Relaxed surfaces of H2C5Si5 (P-3m1)

Miller indices refer to the conventional cell with roughly a = 3.1 Å, c = 29.8 Å. A slab's termination, or an adsorbate's site, needn't be the most stable one. Unless it was free, the lattice is the bulk crystal's, which may come from another functional.

A (0001) slab (10 C, 4 H and 10 Si atoms), relaxed in r2SCAN+rVV10:
24
Lattice="3.0806 0 0 -1.5403 2.6679 0 0 0 42.0822" pbc="T T F"
H 0 1.779 6.862
C 0 1.779 7.963
Si 1.54 0.889 8.553
C 1.54 0.889 10.437
Si 0 0 11.066
C 0 0 12.95
Si 0 1.779 13.577
C 0 1.779 15.461
Si 1.54 0.889 16.093
C 1.54 0.889 17.985
Si 0 1.779 18.599
H 0 1.779 20.09
H 1.54 0.889 21.992
Si 1.54 0.889 23.483
C 0 1.779 24.097
Si 0 1.779 25.989
C 1.54 0.889 26.622
Si 1.54 0.889 28.506
C 0 0 29.132
Si 0 0 31.017
C 0 1.779 31.645
Si 0 1.779 33.53
C 1.54 0.889 34.119
H 1.54 0.889 35.22

A (0001) slab (10 C, 4 H and 10 Si atoms), relaxed in r2SCAN+rVV10:
24
Lattice="3.0806 0 0 -1.5403 2.6679 0 0 0 41.732" pbc="T T F"
H 1.54 0.889 6.862
Si 1.54 0.889 8.353
C 0 1.779 8.967
Si 0 1.779 10.859
C 1.54 0.889 11.491
Si 1.54 0.889 13.376
C 0 0 14.002
Si 0 0 15.887
C 0 1.779 16.515
Si 0 1.779 18.4
C 1.54 0.889 18.988
H 1.54 0.889 20.089
H 0 1.779 21.642
C 0 1.779 22.744
Si 1.54 0.889 23.332
C 1.54 0.889 25.217
Si 0 0 25.845
C 0 0 27.73
Si 0 1.779 28.356
C 0 1.779 30.241
Si 1.54 0.889 30.873
C 1.54 0.889 32.765
Si 0 1.779 33.379
H 0 1.779 34.87
